Relaxed surfaces of LaNdCa2O4 (Imma)

Miller indices refer to the conventional cell with roughly a = 7.0 Å, b = 7.0 Å, c = 9.9 Å. A slab's termination, or an adsorbate's site, needn't be the most stable one. Unless it was free, the lattice is the bulk crystal's, which may come from another functional.

A (110) slab (12 Ca, 6 La, 6 Nd and 24 O atoms), relaxed in r2SCAN:
48
Lattice="6.9978 0 0 -0.0002 6.9978 0 0 0 28.1577" pbc="T T F"
La 1.762 1.762 7.829
Ca 5.249 1.772 7.931
Ca 5.249 5.226 7.898
Nd 1.763 5.269 7.939
O 3.557 6.996 7.937
O 6.958 6.995 7.927
O 0.015 3.503 8.012
O 3.496 3.505 7.998
O 5.23 5.141 10.237
O 1.764 1.83 10.281
O 5.231 1.867 10.271
O 1.765 5.154 10.305
Nd 3.553 0.001 10.415
La 6.946 0.003 10.418
Ca 3.504 3.495 10.373
Ca 6.988 3.496 10.378
Ca 1.742 1.741 12.843
Nd 5.24 1.718 12.829
O 0.085 3.477 12.789
O 3.403 3.476 12.765
Ca 1.743 5.255 12.848
La 5.241 5.264 12.838
O 3.384 0.015 12.93
O 0.095 0.014 12.953
O 1.726 1.645 15.205
O 1.726 5.355 15.228
Nd 0.022 3.498 15.329
La 3.474 3.497 15.32
Ca 3.483 6.995 15.309
Ca 6.997 6.996 15.315
O 5.261 1.655 15.369
O 5.262 5.335 15.393
La 1.738 1.792 17.74
Nd 1.74 5.186 17.743
Ca 5.242 1.75 17.78
Ca 5.243 5.234 17.785
O 3.597 3.508 17.921
O 6.872 3.507 17.887
O 3.584 6.973 17.852
O 6.908 6.974 17.876
O 5.235 1.725 20.145
O 1.743 1.78 20.231
Ca 6.967 3.489 20.227
O 1.743 5.181 20.221
O 5.233 5.242 20.16
Nd 3.469 6.975 20.219
Ca 3.513 3.489 20.26
La 6.976 6.976 20.329

A (001) slab (12 Ca, 6 La, 6 Nd and 24 O atoms), relaxed in r2SCAN with the first 16 atoms held:
48
Lattice="6.9917 0 0 0 7.0038 0 0 0 28.1427" pbc="T T F"
Ca 0 0 12.821
La 3.496 0 12.821
O 1.644 1.751 12.768
O 5.348 1.751 12.768
Ca 0 3.502 12.821
La 3.496 3.502 12.821
O 1.644 5.253 12.874
O 5.348 5.253 12.874
O 0 3.58 15.216
O 0 6.925 15.216
Nd 1.748 1.751 15.295
Nd 5.244 1.751 15.295
Ca 1.748 5.253 15.295
Ca 5.244 5.253 15.295
O 3.496 3.58 15.374
O 3.496 6.925 15.374
Ca 3.496 0.019 7.889
La 0 3.516 7.854
Ca 3.496 3.483 7.889
O 1.815 5.253 7.912
O 5.176 5.253 7.912
La 0 6.989 7.854
O 1.736 1.751 7.985
O 5.255 1.751 7.985
O 3.496 0.092 10.21
O 3.496 3.41 10.21
O 0 0.076 10.294
O 0 3.426 10.294
Ca 1.756 1.751 10.357
Ca 5.236 1.751 10.357
Nd 1.802 5.253 10.385
Nd 5.19 5.253 10.385
Ca 3.496 0.013 17.764
La 0 3.507 17.767
Ca 3.496 3.489 17.764
O 1.89 5.253 17.785
O 5.102 5.253 17.785
La 0 6.999 17.767
O 1.852 1.751 17.853
O 5.139 1.751 17.853
O 3.496 3.504 20.123
O 3.496 7.002 20.123
Ca 1.774 1.751 20.237
Ca 5.218 1.751 20.237
Nd 1.713 5.253 20.177
Nd 5.279 5.253 20.177
O 0 0.099 20.276
O 0 3.403 20.276

A (211) slab (16 Ca, 8 La, 8 Nd and 32 O atoms), relaxed in r2SCAN with the first 24 atoms held:
64
Lattice="6.9978 0 0 3.4931 11.61 0 0 0 27.7474" pbc="T T F"
La 1.753 3.691 11.653
Nd 5.252 3.691 11.653
Ca 3.499 9.496 11.653
Nd 6.998 9.496 11.653
O 5.153 11.087 12.341
O 8.837 11.096 12.325
O 3.519 5.383 12.389
O 6.986 5.323 12.503
La 3.505 1.051 13.144
Ca 7.004 1.051 13.144
Ca 5.252 6.856 13.144
Ca 8.751 6.856 13.144
O 3.517 8.389 13.785
O 5.35 2.625 13.947
O 6.984 8.329 13.899
O 1.666 2.615 13.962
Nd 3.505 4.216 14.635
Ca 7.004 4.216 14.635
Nd 5.252 10.021 14.635
La 8.751 10.021 14.635
O 5.344 5.817 15.308
O 8.658 5.807 15.324
O 7.024 0.104 15.371
O 3.493 0.043 15.485
O 3.562 7.804 8.236
O 6.978 7.797 8.255
La 5.237 9.214 8.357
Nd 8.796 9.092 8.596
Ca 3.497 3.303 8.679
Nd 7.003 3.241 8.816
O 1.856 4.782 9.404
O 5.136 4.751 9.437
O 3.509 10.496 9.583
O 7.004 10.545 9.582
La 6.973 6.286 10.039
Ca 3.524 6.383 10.025
Ca 5.27 0.495 10.14
Ca 1.733 0.497 10.171
O 3.535 2.04 10.778
O 8.761 8.015 10.79
O 6.969 1.963 10.859
O 5.263 7.966 10.897
Ca 1.728 1.6 16.108
Ca 5.291 1.603 16.104
La 3.507 7.438 16.104
Ca 7.004 7.392 16.1
O 7.016 3.194 16.843
O 3.492 3.11 16.854
O 5.391 8.942 16.994
O 8.626 8.934 17.02
Nd 3.512 10.535 17.547
Ca 7.005 10.616 17.638
Nd 1.747 4.719 17.73
La 5.266 4.713 17.777
O 1.731 0.526 18.149
O 5.297 0.529 18.135
O 7.032 6.401 18.271
O 3.473 6.41 18.36
Ca 3.502 1.951 18.986
Ca 5.279 7.83 19.074
Ca 8.733 7.817 19.093
La 7.022 1.835 19.429
O 1.73 3.25 19.432
O 5.283 3.225 19.457

A (103) slab (16 Ca, 8 La, 8 Nd and 32 O atoms), relaxed in r2SCAN with the first 20 atoms held:
64
Lattice="7.0038 0 0 -3.5019 11.5964 0 0 0 27.7376" pbc="T T F"
O 1.751 11.148 12.275
O 0.078 5.313 12.439
O 3.424 5.313 12.439
O -1.751 11.193 12.37
Ca 1.751 3.698 13.113
Nd 5.253 3.698 13.113
La 0 9.496 13.113
La 3.502 9.496 13.113
O 0.078 2.083 13.787
O 3.424 2.083 13.787
O 1.751 7.799 13.855
O -1.751 7.844 13.951
Ca 1.751 0.536 14.604
Nd 5.253 0.536 14.604
Ca 0 6.334 14.604
Ca 3.502 6.334 14.604
O 1.751 4.825 15.258
O 5.253 4.87 15.354
O -0.078 10.586 15.422
O 3.58 10.586 15.422
O -0.004 2.751 8.306
O 3.506 2.751 8.306
Nd 1.751 1.385 8.525
Ca 5.253 1.421 8.723
Ca 0.019 7.337 8.652
Ca 3.482 7.338 8.651
O -1.752 5.955 9.381
O 1.751 5.923 9.451
O 0.025 0.012 9.621
O 3.477 0.012 9.621
La -0.009 4.23 9.962
La 3.511 4.23 9.963
Ca 1.751 10.092 10.12
Nd -1.751 10.004 10.198
O 0.113 8.393 10.728
O 3.389 8.394 10.729
O 1.751 2.594 10.8
O 5.253 2.601 10.909
Nd -1.751 6.934 11.644
Ca 1.751 6.871 11.639
Ca 0.011 1.076 11.651
Ca 3.491 1.076 11.651
Nd 1.751 8.983 16.005
La -0.005 3.142 16.131
La 3.507 3.141 16.131
Ca -1.751 8.949 16.095
O 1.752 1.413 16.922
O 0.016 7.441 16.865
O 3.486 7.442 16.866
O 5.253 1.47 16.958
Nd 1.751 5.76 17.63
Ca -0.01 11.557 17.597
Ca 3.512 11.557 17.597
Ca -1.751 5.86 17.685
O 1.751 9.979 18.137
O -1.751 9.937 18.165
O -0.089 4.289 18.335
O 3.591 4.288 18.334
Nd 1.75 2.753 18.954
Ca 5.253 2.83 19.088
La -0.013 8.585 19.269
La 3.515 8.584 19.269
O -1.751 7.244 19.483
O 1.751 7.199 19.458
